Relaxed surfaces of CoGaNb4 (P4/mcc)

Miller indices refer to the conventional cell with roughly a = 6.3 Å, c = 5.1 Å. A slab's termination, or an adsorbate's site, needn't be the most stable one. Unless it was free, the lattice is the bulk crystal's, which may come from another functional.

A (100) slab (8 Co, 8 Ga and 32 Nb atoms), relaxed in r2SCAN:
48
Lattice="5.0578 0 0 0 12.4469 0 0 0 27.2269" pbc="T T F"
Ga 1.264 9.335 7.328
Ga 3.793 9.335 7.328
Nb 0 1.09 8.619
Nb 2.529 5.134 8.619
Nb 0 7.178 8.601
Nb 2.529 11.492 8.601
Nb 2.529 2.186 9.571
Nb 0 4.037 9.571
Nb 2.529 8.321 9.617
Nb 0 10.349 9.617
Co 1.255 0.04 10.446
Co 3.803 0.04 10.446
Co 1.274 6.184 10.446
Co 3.784 6.184 10.446
Nb 0 2.125 11.436
Nb 2.529 4.099 11.436
Nb 0 8.283 11.402
Nb 2.529 10.388 11.402
Nb 2.529 0.903 12.545
Nb 0 5.321 12.545
Nb 2.529 7.116 12.545
Nb 0 11.554 12.545
Ga 1.264 3.112 13.64
Ga 3.793 3.112 13.64
Ga 1.264 9.335 13.587
Ga 3.793 9.335 13.587
Nb 0 0.893 14.682
Nb 2.529 5.331 14.682
Nb 0 7.126 14.682
Nb 2.529 11.544 14.682
Nb 2.529 2.059 15.824
Nb 0 4.164 15.824
Nb 2.529 8.348 15.791
Nb 0 10.322 15.791
Co 1.274 6.263 16.781
Co 3.784 6.263 16.781
Co 1.255 12.407 16.781
Co 3.803 12.407 16.781
Nb 0 2.098 17.61
Nb 2.529 4.126 17.61
Nb 0 8.409 17.656
Nb 2.529 10.261 17.656
Nb 2.529 0.954 18.626
Nb 0 5.269 18.626
Nb 2.529 7.313 18.608
Nb 0 11.357 18.608
Ga 1.264 3.112 19.899
Ga 3.793 3.112 19.899

A (100) slab (4 Co, 4 Ga and 16 Nb atoms), relaxed in r2SCAN with the first 8 atoms held:
24
Lattice="5.0578 0 0 0 6.2234 0 0 0 26.1772" pbc="T T F"
Nb 0 2.062 11.404
Nb 2.529 4.161 11.404
Nb 2.529 0.903 12.564
Nb 0 5.321 12.564
Ga 1.264 3.112 13.613
Ga 3.793 3.112 13.613
Nb 0 0.903 14.663
Nb 2.529 5.321 14.663
Ga 1.264 3.112 7.299
Ga 3.793 3.112 7.299
Nb 0 0.952 8.556
Nb 2.529 5.272 8.556
Nb 2.529 2.121 9.602
Nb 0 4.103 9.602
Co 1.264 0 10.457
Co 3.793 0 10.457
Nb 2.529 2.108 15.789
Nb 0 4.115 15.789
Co 1.264 0 16.795
Co 3.793 0 16.795
Nb 0 2.184 17.635
Nb 2.529 4.04 17.635
Nb 2.529 1.066 18.56
Nb 0 5.157 18.56

A (211) slab (10 Co, 10 Ga and 40 Nb atoms), relaxed in r2SCAN:
60
Lattice="8.0195 0 0 1.6397 10.0177 0 0 0 25.7528" pbc="T T F"
Ga 1.726 0.334 7.321
Co 2.458 5.411 7.534
Nb 5.269 2.369 7.774
Nb 6.304 7.276 7.843
Nb 8.029 4.669 8.032
Nb 8.753 9.338 8.043
Nb 2.469 3.034 8.164
Nb 3.287 7.78 8.174
Ga 7.968 1.933 8.308
Nb 4.933 5.049 8.385
Nb 4.141 0.065 8.461
Co 8.769 6.98 8.467
Co 7.272 8.425 9.824
Ga 6.479 3.413 9.911
Nb 2.374 5.406 9.943
Nb 1.591 0.347 10.122
Nb 3.933 2.488 10.353
Nb 4.813 7.675 10.372
Nb 6.512 0.775 10.462
Nb 7.372 5.93 10.491
Nb 1.632 8.139 10.736
Nb 0.941 3.135 10.854
Co 4.022 0.003 10.983
Ga 4.856 4.996 11.085
Co 2.455 1.543 12.258
Ga 3.265 6.526 12.303
Nb 7.14 8.406 12.381
Nb 6.462 3.39 12.647
Nb 8.071 0.712 12.758
Nb 8.793 5.511 12.842
Nb 4.146 9.077 12.911
Nb 3.228 3.858 12.995
Nb 4.837 1.18 13.105
Nb 5.799 6.182 13.372
Ga 1.654 8.062 13.45
Co 0.825 3.028 13.494
Ga 8.083 9.592 14.668
Co 7.277 4.568 14.77
Nb 2.338 1.436 14.898
Nb 3.287 6.449 15.017
Nb 4.787 3.796 15.291
Nb 5.567 8.659 15.262
Nb 7.366 2.082 15.4
Nb 8.126 6.913 15.381
Nb 1.688 4.223 15.63
Ga 4.82 1.158 15.842
Nb 2.545 9.182 15.81
Co 5.667 6.164 15.929
Nb 7.158 4.506 17.291
Co 4.169 7.608 17.285
Ga 3.331 2.638 17.445
Nb 8.006 9.539 17.367
Nb 0.811 1.536 17.589
Nb 1.632 6.808 17.579
Nb 4.185 5.251 17.71
Nb 4.91 9.919 17.721
Nb 6.635 7.312 17.91
Nb 6.03 2.202 17.979
Co 2.461 9.177 18.219
Ga 1.553 4.237 18.432

A (111) slab (16 Co, 16 Ga and 64 Nb atoms), relaxed in r2SCAN:
96
Lattice="8.8013 0 0 0 13.4085 0 0 0 28.0596" pbc="T T F"
Ga 6.436 10.218 7.614
Co 4.354 11.529 7.601
Nb 6.39 12.982 7.853
Nb 1.946 6.032 8.024
Nb 3.716 9.213 8.298
Nb 5.414 2.428 8.439
Nb 7.819 2.486 8.355
Nb 0.927 9.054 8.422
Ga 0.094 0.013 8.807
Ga 4.551 6.628 8.798
Nb 6.906 5.244 8.92
Co 4.301 0.095 9.025
Co 0.021 6.793 9.036
Nb 2.333 11.983 8.958
Nb 2.373 1.685 9.284
Nb 6.774 8.2 9.318
Nb 0.808 4.298 9.856
Nb 8.04 10.974 9.854
Nb 5.161 11.115 9.896
Nb 3.66 4.307 9.964
Nb 6.587 0.347 10.472
Nb 2.249 7.071 10.463
Ga 0.034 1.832 10.732
Co 4.468 1.908 10.701
Co 0.108 8.617 10.695
Ga 4.496 8.561 10.741
Nb 2.199 10.086 10.899
Nb 6.573 3.403 10.978
Nb 8.081 6.255 11.461
Nb 3.643 12.986 11.485
Nb 5.269 6.118 11.609
Nb 0.843 12.812 11.56
Nb 2.356 2.284 12.124
Nb 6.785 9.015 12.137
Co 0.079 10.516 12.332
Ga 0.07 3.772 12.41
Co 4.459 3.807 12.354
Ga 4.46 10.478 12.427
Nb 2.357 5.267 12.577
Nb 6.774 11.967 12.563
Nb 5.27 1.467 13.097
Nb 0.895 8.176 13.081
Nb 8.021 1.326 13.299
Nb 3.646 8.023 13.311
Nb 6.55 4.224 13.839
Nb 2.138 10.919 13.824
Ga 0.068 5.704 14.027
Co 4.441 5.686 14.044
Co 0.041 12.411 14.016
Ga 4.469 12.393 14.033
Nb 2.149 0.465 14.221
Nb 6.538 7.178 14.236
Nb 8.047 10.074 14.749
Nb 3.62 3.363 14.76
Nb 0.87 3.222 14.963
Nb 5.295 9.922 14.979
Nb 2.373 6.13 15.497
Nb 6.758 12.83 15.482
Ga 0.059 7.62 15.633
Co 0.059 0.883 15.706
Ga 4.471 0.917 15.65
Co 4.48 7.582 15.727
Nb 6.757 2.406 15.935
Nb 2.384 9.082 15.923
Nb 5.244 5.286 16.5
Nb 0.868 11.979 16.451
Nb 8.044 5.112 16.574
Nb 3.68 11.842 16.599
Nb 2.172 1.286 17.081
Nb 6.6 8.012 17.161
Ga 4.435 2.857 17.327
Ga 0.095 9.537 17.318
Co 0.068 2.781 17.358
Co 4.509 9.481 17.365
Nb 2.186 4.342 17.587
Nb 6.649 11.027 17.597
Nb 8.061 0.382 18.096
Nb 5.209 0.391 18.204
Nb 0.76 6.983 18.164
Nb 3.639 7.123 18.206
Nb 2.373 9.898 18.741
Nb 6.773 3.005 18.776
Co 8.701 4.594 19.035
Co 4.421 11.304 19.024
Nb 6.733 6.115 19.101
Nb 2.506 12.854 19.14
Ga 4.495 4.676 19.253
Ga 0.151 11.47 19.261
Nb 1.013 2.261 19.621
Nb 5.328 9.044 19.638
Nb 3.418 2.203 19.705
Nb 8.117 8.885 19.761
Nb 6.347 12.066 20.036
Nb 1.989 5.116 20.206
Ga 2.036 7.88 20.446
Co 8.755 6.568 20.458

A (101) slab (6 Co, 6 Ga and 24 Nb atoms), relaxed in r2SCAN:
36
Lattice="6.2234 0 0 0 8.0195 0 0 0 25.4167" pbc="T T F"
Nb 2.213 1.094 7.593
Ga 3.081 6.476 7.561
Nb 5.131 4.532 7.712
Co 0.153 2.369 7.868
Nb 5.305 0.105 8.234
Nb 2.081 3.978 8.337
Nb 4.121 2.41 9.393
Nb 0.875 6.463 9.401
Co 0.025 4.029 9.735
Ga 3.096 7.928 9.8
Nb 0.946 1.615 10.088
Nb 4.139 5.471 10.12
Nb 2.076 4.101 11.325
Nb 5.329 7.967 11.395
Co 0.007 5.592 11.697
Ga 3.107 1.562 11.75
Nb 5.328 3.183 12.02
Nb 2.03 7.093 12.168
Nb 4.193 5.666 13.249
Nb 0.895 1.557 13.397
Ga 3.117 3.178 13.667
Co 6.216 7.168 13.719
Nb 0.895 4.792 14.022
Nb 4.148 0.639 14.092
Nb 5.278 3.125 15.328
Nb 2.085 7.289 15.297
Ga 3.127 4.831 15.617
Co 6.198 0.711 15.681
Nb 2.102 2.33 16.024
Nb 5.348 6.297 16.016
Nb 4.142 0.762 17.079
Nb 0.918 4.635 17.183
Co 6.07 2.371 17.548
Nb 1.092 0.208 17.705
Nb 4.01 3.646 17.824
Ga 3.143 6.284 17.855

A (001) slab (6 Co, 6 Ga and 24 Nb atoms), relaxed in r2SCAN with the first 12 atoms held:
36
Lattice="6.2234 0 0 0 6.2234 0 0 0 28.6889" pbc="T T F"
Co 0 0 12.448
Ga 3.112 3.112 12.448
Nb 4.161 0.903 13.712
Nb 0.903 2.062 13.712
Nb 5.321 4.161 13.712
Nb 2.062 5.321 13.712
Co 0 0 14.977
Ga 3.112 3.112 14.977
Nb 2.062 0.903 16.241
Nb 5.321 2.062 16.241
Nb 0.903 4.161 16.241
Nb 4.161 5.321 16.241
Ga 3.112 3.112 7.385
Co 0 0 7.516
Nb 4.211 0.894 8.721
Nb 0.894 2.012 8.721
Nb 5.329 4.211 8.721
Nb 2.012 5.329 8.721
Ga 3.112 3.112 9.899
Co 0 0 9.972
Nb 2.066 0.925 11.185
Nb 5.299 2.066 11.185
Nb 0.925 4.158 11.185
Nb 4.158 5.299 11.185
Co 0 0 17.525
Ga 3.112 3.112 17.502
Nb 4.177 0.963 18.753
Nb 0.963 2.046 18.753
Nb 5.26 4.177 18.753
Nb 2.046 5.26 18.753
Co 0 0 20.088
Ga 3.112 3.112 20.159
Nb 2.11 0.839 21.109
Nb 5.385 2.11 21.109
Nb 0.839 4.113 21.109
Nb 4.113 5.385 21.109

A (110) slab (6 Co, 6 Ga and 24 Nb atoms), relaxed in r2SCAN with the first 12 atoms held:
36
Lattice="5.0578 0 0 0 8.8013 0 0 0 26.7055" pbc="T T F"
Nb 2.529 3.581 11.791
Nb 0 5.221 11.791
Nb 2.529 0.82 11.999
Nb 0 7.981 11.999
Nb 0 2.096 13.275
Nb 2.529 6.705 13.275
Co 1.264 0 14.095
Co 3.793 0 14.095
Ga 1.264 4.401 14.095
Ga 3.793 4.401 14.095
Nb 2.529 2.096 14.915
Nb 0 6.705 14.915
Nb 0 1.04 7.605
Nb 2.529 7.762 7.605
Nb 0 3.489 7.672
Nb 2.529 5.312 7.672
Nb 2.529 2.302 8.706
Nb 0 6.499 8.706
Ga 1.264 0 9.717
Ga 3.793 0 9.717
Co 1.264 4.401 9.696
Co 3.793 4.401 9.696
Nb 0 2.289 10.491
Nb 2.529 6.513 10.491
Nb 0 0.797 16.243
Nb 2.529 8.005 16.243
Nb 0 3.598 16.382
Nb 2.529 5.203 16.382
Nb 2.529 2.278 17.636
Nb 0 6.524 17.636
Co 1.264 4.401 18.465
Co 3.793 4.401 18.465
Ga 1.264 0 18.648
Ga 3.793 0 18.648
Nb 0 2.467 19.118
Nb 2.529 6.335 19.118

A (221) slab (12 Co, 12 Ga and 48 Nb atoms), relaxed in r2SCAN:
72
Lattice="8.8013 0 0 4.4006 11.0313 0 0 0 26.6951" pbc="T T F"
Ga 8.972 3.926 7.64
Nb 6.503 5.117 7.796
Co 4.336 4.077 7.931
Nb 6.135 8.025 7.96
Nb 6.59 2.645 8.134
Nb 9.805 10.996 8.412
Ga 8.782 6.38 8.543
Nb 12.299 10.892 8.477
Co 4.4 6.413 8.713
Nb 11.269 7.871 8.703
Nb 2.289 4.917 9.137
Nb 3.684 2.093 9.329
Nb 9.563 2.019 9.437
Ga 8.689 8.726 9.515
Co 4.499 8.767 9.582
Nb 6.51 10.411 9.598
Nb 6.578 7.091 10.236
Nb 5.144 4.339 10.293
Nb 8.018 4.311 10.384
Nb 6.668 1.508 10.618
Co 13.119 10.987 10.838
Ga 8.831 10.987 10.891
Nb 11.047 9.441 11.015
Nb 3.636 6.721 11.215
Nb 9.624 6.649 11.28
Nb 2.086 3.775 11.6
Ga 4.38 2.286 11.925
Co 8.797 2.29 11.851
Nb 2.086 0.778 12.06
Nb 5.196 9.014 12.181
Nb 7.981 8.905 12.381
Nb 6.726 6.066 12.618
Co 8.816 4.611 12.846
Ga 4.384 4.607 12.874
Nb 6.73 3.154 13.125
Nb 7.973 0.28 13.207
Nb 5.229 0.219 13.488
Nb 10.872 8.376 13.57
Ga 4.417 6.922 13.821
Co 8.786 6.918 13.849
Nb 10.877 5.464 14.078
Nb 9.622 2.624 14.314
Nb 3.605 2.516 14.514
Nb 6.716 10.752 14.635
Ga 4.421 9.243 14.77
Co 8.805 9.24 14.845
Nb 6.716 7.755 15.095
Nb 7.979 4.88 15.415
Nb 5.166 4.809 15.48
Nb 6.556 2.088 15.68
Ga 8.771 0.543 15.804
Co 4.484 0.543 15.857
Nb 10.935 10.021 16.077
Nb 9.584 7.218 16.312
Nb 3.657 7.191 16.402
Nb 2.224 4.439 16.459
Nb 2.291 1.119 17.097
Co 4.302 2.763 17.113
Ga 8.913 2.804 17.18
Nb 8.039 9.51 17.258
Nb 5.117 9.436 17.366
Nb 6.512 6.612 17.558
Nb 6.334 3.658 17.993
Co 4.401 5.117 17.982
Nb 5.304 0.638 18.218
Ga 8.821 5.15 18.152
Nb 7.797 0.534 18.284
Nb 11.012 8.885 18.561
Nb 2.666 3.505 18.735
Co 4.465 7.453 18.765
Nb 11.099 6.413 18.899
Ga 8.631 7.604 19.055

A (112) slab (10 Co, 10 Ga and 40 Nb atoms), relaxed in r2SCAN:
60
Lattice="8.8013 0 0 0 10.151 0 0 0 24.9261" pbc="T T F"
Nb 6.759 0.658 7.75
Nb 6.443 5.734 7.75
Ga 4.391 1.975 7.849
Ga 0.01 7.05 7.849
Co 8.78 1.885 8.145
Co 4.422 6.96 8.145
Nb 0.792 4.36 8.215
Nb 3.474 4.561 8.203
Nb 3.609 9.436 8.215
Nb 0.927 9.637 8.203
Nb 6.707 3.219 8.852
Nb 6.495 8.294 8.852
Nb 2.134 1.849 9.428
Nb 2.266 6.924 9.428
Nb 5.227 0.535 10.252
Nb 8.085 0.718 10.255
Ga 4.403 3.115 10.282
Co 0.021 3.18 10.285
Nb 7.975 5.611 10.252
Nb 5.117 5.793 10.255
Ga 8.799 8.191 10.282
Co 4.38 8.255 10.285
Nb 2.108 4.528 10.928
Nb 2.292 9.604 10.928
Nb 6.715 3.084 11.806
Nb 6.487 8.16 11.806
Nb 0.828 1.974 12.409
Nb 3.572 7.049 12.409
Nb 3.572 1.771 12.517
Co 0.021 4.41 12.463
Ga 4.39 4.41 12.463
Nb 0.828 6.846 12.517
Ga 0.011 9.486 12.463
Co 4.38 9.486 12.463
Nb 6.487 0.661 13.12
Nb 6.715 5.736 13.12
Nb 2.108 4.292 13.998
Nb 2.292 9.368 13.998
Co 4.38 0.565 14.641
Ga 8.799 0.63 14.644
Co 0.021 5.641 14.641
Ga 4.403 5.705 14.644
Nb 5.117 3.027 14.671
Nb 7.975 3.21 14.674
Nb 8.085 8.102 14.671
Nb 5.227 8.285 14.674
Nb 2.266 1.896 15.498
Nb 2.134 6.972 15.498
Nb 6.495 0.526 16.074
Nb 6.707 5.601 16.074
Nb 3.474 4.259 16.723
Nb 0.792 4.46 16.711
Nb 0.927 9.334 16.723
Nb 3.609 9.536 16.711
Co 4.422 1.86 16.781
Co 8.78 6.935 16.781
Ga 0.01 1.77 17.077
Ga 4.391 6.846 17.077
Nb 6.443 3.086 17.177
Nb 6.759 8.162 17.177

A (332) slab (18 Co, 18 Ga and 72 Nb atoms), relaxed in r2SCAN:
108
Lattice="8.8013 0 0 0 17.5412 0 0 0 25.111" pbc="T T F"
Ga 4.424 3.178 7.369
Ga 8.778 11.949 7.369
Co 8.748 3.227 7.529
Co 4.453 11.997 7.529
Nb 6.82 4.743 7.608
Nb 5.448 7.853 7.607
Nb 6.382 13.513 7.608
Nb 7.754 16.623 7.607
Nb 6.72 1.797 7.713
Nb 7.872 7.755 7.681
Nb 6.482 10.567 7.713
Nb 5.33 16.525 7.681
Ga 4.306 5.482 8.509
Ga 0.095 14.253 8.509
Nb 0.725 1.115 8.725
Co 0.083 5.553 8.664
Nb 2.038 7.102 8.722
Nb 3.676 9.886 8.725
Co 4.318 14.323 8.664
Nb 2.362 15.873 8.722
Nb 2.061 3.951 8.832
Nb 2.34 12.721 8.832
Nb 3.575 1.116 8.889
Nb 0.825 9.887 8.889
Nb 8.041 3.319 9.942
Nb 5.16 12.09 9.942
Nb 6.504 0.428 10.012
Nb 6.652 6.087 10.04
Co 8.789 7.668 10
Nb 6.697 9.199 10.012
Nb 6.549 14.858 10.04
Co 4.413 16.439 10
Nb 5.202 3.273 10.107
Ga 4.414 7.625 10.054
Nb 8 12.044 10.107
Ga 8.787 16.395 10.054
Nb 2.284 2.59 11.218
Nb 0.776 5.525 11.166
Nb 2.117 11.36 11.218
Nb 3.625 14.295 11.166
Ga 0.007 1.064 11.331
Co 4.389 1.088 11.295
Nb 3.555 5.397 11.314
Ga 4.394 9.834 11.331
Co 0.011 9.858 11.295
Nb 0.845 14.168 11.314
Nb 2.11 8.331 11.367
Nb 2.291 17.102 11.367
Nb 7.981 7.714 12.433
Nb 5.22 16.485 12.433
Nb 6.478 4.737 12.461
Nb 6.723 13.508 12.461
Co 4.384 3.261 12.555
Ga 8.79 3.261 12.555
Co 0.017 12.031 12.555
Ga 4.412 12.031 12.555
Nb 6.478 1.784 12.65
Nb 5.22 7.578 12.678
Nb 6.723 10.555 12.65
Nb 7.981 16.349 12.678
Nb 2.291 6.961 13.744
Nb 2.11 15.732 13.744
Nb 3.555 1.125 13.797
Co 4.389 5.434 13.816
Ga 0.007 5.458 13.78
Nb 0.845 9.895 13.797
Co 0.011 14.205 13.816
Ga 4.394 14.229 13.78
Nb 0.776 0.997 13.945
Nb 2.284 3.932 13.893
Nb 3.625 9.767 13.945
Nb 2.117 12.703 13.893
Nb 5.202 3.248 15.004
Nb 8 12.019 15.004
Nb 6.652 0.434 15.071
Nb 6.504 6.093 15.099
Co 4.413 7.624 15.111
Ga 8.787 7.668 15.057
Nb 6.549 9.205 15.071
Nb 6.697 14.864 15.099
Ga 4.414 16.438 15.057
Co 8.789 16.395 15.111
Nb 8.041 3.202 15.169
Nb 5.16 11.973 15.169
Nb 3.575 5.406 16.222
Nb 0.825 14.176 16.222
Nb 2.061 2.571 16.279
Nb 2.34 11.341 16.279
Co 0.083 0.969 16.447
Nb 0.725 5.406 16.386
Nb 2.362 8.19 16.389
Co 4.318 9.74 16.447
Nb 3.676 14.177 16.386
Nb 2.038 16.961 16.389
Ga 4.306 1.039 16.602
Ga 0.095 9.81 16.602
Nb 6.72 4.725 17.398
Nb 5.33 7.537 17.43
Nb 6.482 13.496 17.398
Nb 7.872 16.308 17.43
Nb 6.82 1.779 17.503
Nb 7.754 7.439 17.504
Nb 6.382 10.549 17.503
Nb 5.448 16.21 17.504
Co 8.748 3.295 17.582
Co 4.453 12.066 17.582
Ga 4.424 3.343 17.742
Ga 8.778 12.114 17.742

A (102) slab (10 Co, 10 Ga and 40 Nb atoms), relaxed in r2SCAN:
60
Lattice="6.2234 0 0 0 13.4352 0 0 0 26.4943" pbc="T T F"
Co 0.125 1.59 7.525
Nb 5.358 3.743 8.09
Nb 0.925 10.505 8.15
Ga 3.092 5.331 8.321
Ga 3.165 12.007 8.344
Nb 2.208 2.688 8.474
Nb 3.893 9.364 8.51
Nb 4.317 1 8.953
Nb 2.02 7.775 9.03
Nb 0.958 0.013 9.313
Nb 5.27 6.741 9.408
Co 6.151 9.135 9.687
Co 0.064 2.415 9.784
Nb 0.915 4.85 10.128
Nb 5.289 11.536 10.142
Nb 4.144 3.723 10.513
Nb 2.065 10.458 10.543
Ga 3.13 6.187 10.908
Ga 3.099 12.927 10.882
Nb 2.085 2.022 11.285
Nb 4.152 8.713 11.313
Nb 5.308 0.958 11.671
Nb 0.919 7.691 11.667
Co 6.221 3.337 12.075
Co 6.196 10.051 12.062
Nb 5.334 5.721 12.462
Nb 0.889 12.454 12.452
Nb 2.036 4.64 12.907
Nb 4.179 11.363 12.915
Ga 3.135 0.455 13.24
Ga 3.089 7.161 13.255
Nb 4.187 2.976 13.587
Nb 2.044 9.688 13.579
Nb 0.889 1.895 14.032
Nb 5.335 8.598 14.042
Co 0.002 4.279 14.42
Co 0.027 11 14.433
Nb 0.915 6.659 14.823
Nb 5.304 13.361 14.828
Nb 4.138 5.595 15.21
Nb 2.071 12.339 15.181
Ga 3.094 1.429 15.586
Ga 3.125 8.124 15.612
Nb 2.08 3.893 15.981
Nb 4.159 10.593 15.952
Nb 5.309 2.766 16.366
Nb 0.934 9.516 16.352
Co 6.159 5.201 16.711
Co 0.073 11.916 16.807
Nb 0.953 0.875 17.086
Nb 5.266 7.603 17.182
Nb 1.906 6.616 17.541
Nb 4.203 13.277 17.464
Nb 4.016 4.928 18.02
Nb 2.331 11.688 17.984
Ga 3.131 2.285 18.174
Ga 3.058 9.045 18.15
Nb 5.299 10.547 18.344
Nb 0.865 3.873 18.404
Co 6.098 6.027 18.969

A (210) slab (8 Co, 8 Ga and 32 Nb atoms), relaxed in r2SCAN with the first 19 atoms held:
48
Lattice="5.0578 0 0 0 13.916 0 0 0 25.4925" pbc="T T F"
Nb 0 11.018 10.823
Nb 2.529 12.574 11.342
Nb 2.529 9.403 11.631
Nb 2.529 4.513 11.729
Ga 1.264 6.958 11.68
Ga 3.793 6.958 11.68
Nb 2.529 1.342 12.018
Nb 0 2.898 12.536
Nb 0 13.381 12.956
Co 1.264 11.133 13.071
Co 3.793 11.133 13.071
Nb 0 8.885 13.186
Nb 0 5.451 13.607
Nb 2.529 7.007 14.125
Nb 2.529 3.837 14.414
Ga 1.264 1.392 14.463
Ga 3.793 1.392 14.463
Nb 2.529 12.862 14.512
Nb 2.529 9.692 14.801
Co 1.372 8.249 7.496
Co 3.686 8.249 7.496
Nb 0 10.228 7.612
Nb 0 6.189 7.752
Nb 0 2.652 8.205
Nb 2.529 4.306 8.61
Ga 1.27 12.495 8.771
Ga 3.787 12.495 8.771
Nb 2.529 1.082 8.979
Nb 2.529 10.018 8.994
Nb 2.529 6.911 9.277
Nb 0 8.412 9.768
Nb 0 5.07 10.164
Co 1.26 2.81 10.256
Co 3.797 2.81 10.256
Nb 0 0.459 10.366
Nb 0 11.268 15.406
Nb 0 7.891 15.752
Co 1.249 5.5 15.867
Co 3.809 5.5 15.867
Nb 0 3.181 16.123
Nb 0 13.839 16.345
Nb 2.529 1.416 16.792
Nb 2.529 12.255 16.99
Nb 2.529 7.257 17.148
Ga 1.278 9.736 17.373
Ga 3.78 9.736 17.373
Nb 2.529 4.086 17.481
Nb 0 5.919 17.889

A (201) slab (8 Co, 8 Ga and 32 Nb atoms), relaxed in r2SCAN:
48
Lattice="6.2234 0 0 0 11.8767 0 0 0 24.519" pbc="T T F"
Ga 3.039 9.092 7.495
Nb 2.097 4.989 7.737
Nb 0.836 11.046 7.651
Co 0.088 3.279 7.754
Nb 1.921 1.653 7.872
Nb 0.908 7.498 7.978
Nb 5.355 1.157 8.822
Nb 4.039 6.926 8.829
Ga 3.219 11.321 8.792
Co 6.091 5.417 8.912
Nb 4.075 3.848 9.03
Nb 5.397 9.728 9.166
Nb 0.911 3.268 10.031
Nb 2.085 9.118 10.147
Co 0.002 7.553 10.209
Ga 3.089 1.579 10.303
Nb 2.019 6.017 10.442
Nb 0.929 11.845 10.49
Nb 5.299 5.384 11.34
Nb 4.165 11.216 11.44
Ga 3.108 3.753 11.583
Co 0.02 9.676 11.617
Nb 4.183 8.131 11.668
Nb 5.316 2.112 11.816
Nb 0.907 7.55 12.703
Nb 2.04 1.531 12.851
Ga 3.116 5.909 12.936
Co 6.203 11.863 12.902
Nb 2.058 10.323 13.079
Nb 0.924 4.278 13.179
Nb 5.295 9.694 14.029
Nb 4.204 3.646 14.077
Ga 3.134 8.084 14.216
Co 6.221 2.109 14.31
Nb 4.139 0.544 14.371
Nb 5.312 6.395 14.488
Nb 0.826 11.811 15.353
Nb 2.149 5.814 15.489
Co 0.133 4.245 15.607
Nb 2.184 2.736 15.69
Nb 0.869 8.505 15.697
Ga 3.005 10.218 15.727
Nb 5.315 2.165 16.541
Nb 4.302 8.01 16.647
Nb 4.126 4.673 16.782
Co 6.136 6.384 16.765
Nb 5.387 10.493 16.868
Ga 3.184 0.57 17.024

A (310) slab (12 Co, 12 Ga and 48 Nb atoms), relaxed in r2SCAN with the first 32 atoms held:
72
Lattice="5.0578 0 0 0 19.6802 0 0 0 27.1353" pbc="T T F"
Nb 0 4.14 11.326
Nb 0 7.598 11.395
Ga 1.264 0 11.6
Ga 3.793 0 11.6
Co 1.264 9.84 11.6
Co 3.793 9.84 11.6
Nb 0 12.082 11.804
Nb 2.529 2.428 11.897
Nb 0 15.54 11.873
Nb 2.529 5.607 12.059
Nb 2.529 8.169 13.108
Nb 2.529 11.348 13.27
Nb 0 17.916 13.294
Nb 0 1.694 13.364
Co 1.264 3.936 13.568
Co 3.793 3.936 13.568
Ga 1.264 13.776 13.568
Ga 3.793 13.776 13.568
Nb 0 6.178 13.772
Nb 0 9.636 13.841
Nb 2.529 16.204 13.865
Nb 2.529 19.383 14.027
Nb 2.529 2.265 15.076
Nb 2.529 5.444 15.238
Nb 0 12.012 15.262
Nb 0 15.471 15.332
Ga 1.264 7.872 15.536
Ga 3.793 7.872 15.536
Co 1.264 17.712 15.536
Co 3.793 17.712 15.536
Nb 0 0.274 15.74
Nb 0 3.732 15.809
Ga 1.264 11.777 7.556
Ga 3.794 11.777 7.556
Nb 0 15.862 7.57
Nb 0 19.498 7.608
Co 1.37 1.901 7.656
Co 3.688 1.901 7.656
Nb 0 3.846 8.05
Nb 2.529 14.192 8.119
Nb 2.529 17.494 8.184
Nb 2.529 0.303 9.212
Nb 2.529 3.438 9.39
Nb 0 10.146 9.442
Nb 0 13.439 9.433
Ga 1.267 5.934 9.527
Ga 3.791 5.934 9.527
Co 1.265 15.778 9.6
Co 3.793 15.778 9.6
Nb 0 18.028 9.823
Nb 0 1.717 9.918
Nb 2.529 8.419 10.057
Nb 2.529 11.561 10.062
Nb 2.529 14.079 11.157
Nb 2.529 17.271 11.308
Nb 2.529 10.26 15.842
Nb 2.529 13.518 15.942
Nb 2.529 15.974 17.103
Nb 2.529 19.134 17.089
Nb 0 6.14 17.189
Nb 0 9.432 17.436
Co 1.264 11.811 17.498
Co 3.794 11.811 17.498
Ga 1.267 1.916 17.59
Ga 3.79 1.916 17.59
Nb 2.529 4.472 17.587
Nb 0 14.217 17.69
Nb 0 17.324 17.677
Nb 2.529 7.541 17.836
Nb 2.529 10.159 18.869
Nb 2.529 13.467 18.936
Nb 0 11.888 19.505
